Relaxed structures from a DFT study of these cases:
- Al (Fm-3m)
- pseudomorphic Al on Mg(0001)

They can include metastable forms and reference structures, such as a clean host or a free molecule. Learned potentials proposed many of the starting structures, and made any amorphous part.

Whole layers (AlMg8), relaxed in r2SCAN+rVV10 with the first 2 atoms held:
9
Lattice="3.1768 0 0 1.5884 2.7512 0 0 0 40" pbc="T T F"
Mg 0 0 2
Mg 3.177 1.834 4.57
Mg 0 0 7.132
Mg 3.177 1.834 9.687
Mg 0 0 12.247
Mg 3.177 1.834 14.797
Mg 0 0 17.355
Mg 3.177 1.834 19.927
Al 0 0 22.276

Whole layers (AlMg8), relaxed in r2SCAN+rVV10 with the first 2 atoms held:
9
Lattice="3.1768 0 0 1.5884 2.7512 0 0 0 40" pbc="T T F"
Mg 0 0 2
Mg 3.177 1.834 4.57
Mg 0 0 7.132
Mg 3.177 1.835 9.687
Mg 3.177 0.001 12.247
Mg 3.177 1.835 14.796
Mg 3.177 0.001 17.351
Mg 3.177 1.835 19.934
Al 1.588 0.918 22.292

Whole layers (AlMg8), relaxed in PBEsol with the first 2 atoms held:
9
Lattice="3.1762 0 0 1.5881 2.7507 0 0 0 39.9924" pbc="T T F"
Mg 0 0 2
Mg 3.176 1.834 4.569
Mg 0 0 7.138
Mg 3.176 1.834 9.697
Mg 0 0 12.263
Mg 3.176 1.834 14.816
Mg 0 0 17.379
Mg 3.176 1.834 19.956
Al 0 0 22.31

Whole layers (AlMg8), relaxed in rev-vdW-DF2 with the first 2 atoms held:
9
Lattice="3.1893 0 0 1.5946 2.762 0 0 0 40.1572" pbc="T T F"
Mg 0 0 2.008
Mg 3.189 1.841 4.588
Mg 0 0 7.171
Mg 3.189 1.841 9.743
Mg 0 0 12.323
Mg 3.189 1.841 14.887
Mg 0 0 17.462
Mg 3.189 1.841 20.049
Al 0 0 22.44

Whole layers (AlMg8), relaxed in RPBE with the first 2 atoms held:
9
Lattice="3.2301 0 0 1.6151 2.7973 0 0 0 40.6712" pbc="T T F"
Mg 0 0 2.034
Mg 3.23 1.865 4.647
Mg 0 0 7.26
Mg 3.23 1.865 9.862
Mg 0 0 12.472
Mg 3.23 1.865 15.067
Mg 0 0 17.675
Mg 3.23 1.865 20.299
Al 0 0 22.693

Whole layers (Al2Mg8), relaxed in r2SCAN+rVV10 with the first 2 atoms held:
10
Lattice="3.1768 0 0 1.5884 2.7512 0 0 0 40" pbc="T T F"
Mg 0 0 2
Mg 3.177 1.834 4.57
Mg 0 0 7.135
Mg 3.177 1.835 9.698
Mg 0 0.001 12.259
Mg 3.177 1.835 14.815
Mg 3.177 0.001 17.371
Mg 3.177 1.836 19.928
Al 3.177 0.002 22.265
Al 1.588 0.919 24.463

Whole layers (Al2Mg8), relaxed in r2SCAN+rVV10 with the first 2 atoms held:
10
Lattice="3.1768 0 0 1.5884 2.7512 0 0 0 40" pbc="T T F"
Mg 0 0 2
Mg 3.177 1.834 4.57
Mg 0 0 7.134
Mg 3.177 1.834 9.697
Mg 0 0 12.258
Mg 3.177 1.834 14.813
Mg 0 0 17.371
Mg 3.177 1.834 19.932
Al 0 0 22.259
Al 3.177 1.834 24.439

Whole layers (Al2Mg8), relaxed in PBEsol with the first 2 atoms held:
10
Lattice="3.1762 0 0 1.5881 2.7507 0 0 0 39.9924" pbc="T T F"
Mg 0 0 2
Mg 3.176 1.834 4.569
Mg 0 0 7.141
Mg 3.176 1.833 9.71
Mg 1.588 2.75 12.28
Mg 3.176 1.833 14.841
Mg 1.588 2.75 17.408
Mg 3.176 1.833 19.969
Al 1.588 2.749 22.312
Al 1.588 0.916 24.524

Whole layers (Al2Mg8), relaxed in rev-vdW-DF2 with the first 2 atoms held:
10
Lattice="3.1893 0 0 1.5946 2.762 0 0 0 40.1572" pbc="T T F"
Mg 0 0 2.008
Mg 3.189 1.841 4.588
Mg 0 0 7.174
Mg 3.189 1.841 9.755
Mg 0 0 12.338
Mg 3.189 1.841 14.911
Mg 1.595 2.762 17.491
Mg 3.189 1.841 20.06
Al 1.595 2.761 22.415
Al 1.595 0.92 24.665

Whole layers (Al2Mg8), relaxed in RPBE with the first 2 atoms held:
10
Lattice="3.2301 0 0 1.6151 2.7973 0 0 0 40.6712" pbc="T T F"
Mg 0 0 2.034
Mg 3.23 1.865 4.647
Mg 0 0 7.263
Mg 3.23 1.865 9.873
Mg 0 0 12.485
Mg 3.23 1.865 15.087
Mg 3.23 0.001 17.695
Mg 3.23 1.866 20.305
Al 3.23 0.001 22.678
Al 1.615 0.933 24.915

Whole layers (Al3Mg8), relaxed in r2SCAN+rVV10 with the first 2 atoms held:
11
Lattice="3.1768 0 0 1.5884 2.7512 0 0 0 40" pbc="T T F"
Mg 0 0 2
Mg 3.177 1.834 4.57
Mg 0 0 7.141
Mg 3.177 1.835 9.708
Mg 3.177 0.002 12.278
Mg 3.177 1.837 14.846
Mg 3.177 0.003 17.41
Mg 3.177 1.837 19.981
Al 3.177 0.003 22.297
Al 1.588 0.92 24.397
Al 3.177 1.837 26.529

Whole layers (Al3Mg8), relaxed in r2SCAN+rVV10 with the first 2 atoms held:
11
Lattice="3.1768 0 0 1.5884 2.7512 0 0 0 40" pbc="T T F"
Mg 0 0 2
Mg 3.177 1.834 4.57
Mg 0 0 7.139
Mg 3.177 1.834 9.704
Mg 0 0 12.271
Mg 3.177 1.834 14.836
Mg 1.588 2.751 17.398
Mg 3.177 1.833 19.966
Al 1.588 2.75 22.296
Al 1.588 0.916 24.386
Al 1.588 2.751 26.515

Whole layers (Al3Mg8), relaxed in PBEsol with the first 2 atoms held:
11
Lattice="3.1762 0 0 1.5881 2.7507 0 0 0 39.9924" pbc="T T F"
Mg 0 0 2
Mg 3.176 1.834 4.569
Mg 0 0 7.145
Mg 3.176 1.834 9.716
Mg 3.176 0.001 12.289
Mg 3.176 1.835 14.861
Mg 3.176 0.001 17.427
Mg 3.176 1.835 20.002
Al 3.176 0.002 22.323
Al 1.588 0.919 24.426
Al 3.176 1.835 26.562

Whole layers (Al3Mg8), relaxed in rev-vdW-DF2 with the first 2 atoms held:
11
Lattice="3.1893 0 0 1.5946 2.762 0 0 0 40.1572" pbc="T T F"
Mg 0 0 2.008
Mg 3.189 1.841 4.588
Mg 0 0 7.178
Mg 3.189 1.841 9.761
Mg 1.595 2.762 12.348
Mg 3.189 1.841 14.931
Mg 1.595 2.761 17.51
Mg 3.189 1.841 20.091
Al 1.595 2.761 22.422
Al 1.595 0.92 24.534
Al 3.189 1.841 26.697

Whole layers (Al3Mg8), relaxed in RPBE with the first 2 atoms held:
11
Lattice="3.2301 0 0 1.6151 2.7973 0 0 0 40.6712" pbc="T T F"
Mg 0 0 2.034
Mg 3.23 1.865 4.647
Mg 0 0 7.268
Mg 3.23 1.865 9.882
Mg 1.615 2.797 12.499
Mg 3.23 1.865 15.113
Mg 1.615 2.797 17.722
Mg 3.23 1.864 20.339
Al 1.615 2.797 22.689
Al 1.615 0.932 24.81
Al 3.23 1.864 26.973

Whole layers (AlMg8), relaxed in r2SCAN+rVV10 with the first 2 atoms held:
9
Lattice="3.1768 0 0 1.5884 2.7512 0 0 0 40" pbc="T T F"
Mg 0 0 2
Mg 3.177 1.834 4.57
Mg 0 0 7.126
Mg 3.177 1.834 9.68
Mg 0 0 12.234
Mg 3.177 1.834 14.79
Mg 0 0 17.35
Al 3.177 1.834 19.665
Mg 0 0 22.012

Whole layers (AlMg8), relaxed in r2SCAN+rVV10 with the first 2 atoms held:
9
Lattice="3.1768 0 0 1.5884 2.7512 0 0 0 40" pbc="T T F"
Mg 0 0 2
Mg 3.177 1.834 4.57
Mg 1.588 2.75 7.127
Mg 3.177 1.832 9.679
Mg 1.588 2.749 12.233
Mg 3.177 1.832 14.786
Mg 1.588 2.749 17.344
Al 3.177 1.832 19.666
Mg 1.588 0.915 22.019

Whole layers (AlMg8), relaxed in PBEsol with the first 2 atoms held:
9
Lattice="3.1762 0 0 1.5881 2.7507 0 0 0 39.9924" pbc="T T F"
Mg 0 0 2
Mg 3.176 1.834 4.569
Mg 1.588 2.75 7.131
Mg 3.176 1.832 9.686
Mg 1.588 2.748 12.244
Mg 3.176 1.831 14.799
Mg 1.588 2.749 17.363
Al 3.176 1.832 19.692
Mg 1.588 0.915 22.044

Whole layers (AlMg8), relaxed in rev-vdW-DF2 with the first 2 atoms held:
9
Lattice="3.1893 0 0 1.5946 2.762 0 0 0 40.1572" pbc="T T F"
Mg 0 0 2.008
Mg 3.189 1.841 4.588
Mg 1.595 2.761 7.163
Mg 3.189 1.839 9.732
Mg 1.595 2.759 12.301
Mg 3.189 1.837 14.868
Mg 1.595 2.758 17.438
Al 3.189 1.837 19.777
Mg 1.595 0.916 22.158

Whole layers (AlMg8), relaxed in RPBE with the first 2 atoms held:
9
Lattice="3.2301 0 0 1.6151 2.7973 0 0 0 40.6712" pbc="T T F"
Mg 0 0 2.034
Mg 3.23 1.865 4.647
Mg 0 0 7.254
Mg 3.23 1.865 9.856
Mg 0 0 12.456
Mg 3.23 1.865 15.055
Mg 0 0 17.661
Al 3.23 1.865 20.017
Mg 1.615 0.933 22.406
